Relaxed structures: Cs2MnF4

In Cs2MnF4, every Cs atom was replaced by K, Rb or Tl. Each began in the structure of Cs2MnF4, and the atoms and the lattice relaxed within its symmetry.

Cs2MnF4 (I4/mmm), spin-polarized, relaxed in PBEsol (GPAW):
{"group": "I4/mmm", "cell": {"a": 4.336, "c": 14.488}, "sites": [["Cs", "4e", 0, 0, 0.353], ["F", "4c", 0, 0.5, 0], ["F", "4e", 0, 0, 0.1441], ["Mn", "2a", 0, 0, 0]]}

Cs2MnF4 (I4/mmm), spin-polarized, relaxed in N12 (VASP):
{"group": "I4/mmm", "cell": {"a": 4.309, "c": 14.611}, "sites": [["Cs", "4e", 0, 0, 0.3532], ["F", "4c", 0, 0.5, 0], ["F", "4e", 0, 0, 0.1409], ["Mn", "2a", 0, 0, 0]]}

Cs2MnF4 (I4/mmm), spin-polarized, relaxed in WC (SIESTA):
{"group": "I4/mmm", "cell": {"a": 4.284, "c": 14.312}, "sites": [["Cs", "4e", 0, 0, 0.3535], ["F", "4c", 0, 0.5, 0], ["F", "4e", 0, 0, 0.1455], ["Mn", "2a", 0, 0, 0]]}

K2MnF4 (I4/mmm), spin-polarized, relaxed in r2SCAN (VASP):
{"group": "I4/mmm", "cell": {"a": 4.164, "c": 13.197}, "sites": [["F", "4c", 0, 0.5, 0], ["F", "4e", 0, 0, 0.1596], ["K", "4e", 0, 0, 0.3546], ["Mn", "2a", 0, 0, 0]]}

Rb2MnF4 (I4/mmm), spin-polarized, relaxed in r2SCAN (VASP):
{"group": "I4/mmm", "cell": {"a": 4.228, "c": 13.839}, "sites": [["F", "4c", 0, 0.5, 0], ["F", "4e", 0, 0, 0.1524], ["Mn", "2a", 0, 0, 0], ["Rb", "4e", 0, 0, 0.3534]]}

Rb2MnF4 (I4/mmm), spin-polarized, relaxed in PBEsol (GPAW):
{"group": "I4/mmm", "cell": {"a": 4.242, "c": 13.734}, "sites": [["F", "4c", 0, 0.5, 0], ["F", "4e", 0, 0, 0.1533], ["Mn", "2a", 0, 0, 0], ["Rb", "4e", 0, 0, 0.3543]]}

Tl2MnF4 (I4/mmm), spin-polarized, relaxed in PBEsol (GPAW):
{"group": "I4/mmm", "cell": {"a": 4.203, "c": 13.713}, "sites": [["F", "4c", 0, 0.5, 0], ["F", "4e", 0, 0, 0.1533], ["Mn", "2a", 0, 0, 0], ["Tl", "4e", 0, 0, 0.35]]}

Tl2MnF4 (I4/mmm), spin-polarized, relaxed in N12 (VASP):
{"group": "I4/mmm", "cell": {"a": 4.181, "c": 13.868}, "sites": [["F", "4c", 0, 0.5, 0], ["F", "4e", 0, 0, 0.1494], ["Mn", "2a", 0, 0, 0], ["Tl", "4e", 0, 0, 0.3506]]}

Tl2MnF4 (I4/mmm), spin-polarized, relaxed in WC (SIESTA):
{"group": "I4/mmm", "cell": {"a": 4.16, "c": 13.651}, "sites": [["F", "4c", 0, 0.5, 0], ["F", "4e", 0, 0, 0.1536], ["Mn", "2a", 0, 0, 0], ["Tl", "4e", 0, 0, 0.3508]]}

Tl2MnF4 (I4/mmm), held on the lattice of Cs2MnF4, spin-polarized, relaxed in r2SCAN (VASP):
{"group": "I4/mmm", "cell": {"a": 4.336, "c": 14.655}, "sites": [["F", "4c", 0, 0.5, 0], ["F", "4e", 0, 0, 0.1418], ["Mn", "2a", 0, 0, 0], ["Tl", "4e", 0, 0, 0.3586]]}

Tl2MnF4 (I4/mmm), held on the lattice of Cs2MnF4, spin-polarized, relaxed in PBEsol (GPAW):
{"group": "I4/mmm", "cell": {"a": 4.335, "c": 14.489}, "sites": [["F", "4c", 0, 0.5, 0], ["F", "4e", 0, 0, 0.1427], ["Mn", "2a", 0, 0, 0], ["Tl", "4e", 0, 0, 0.3598]]}
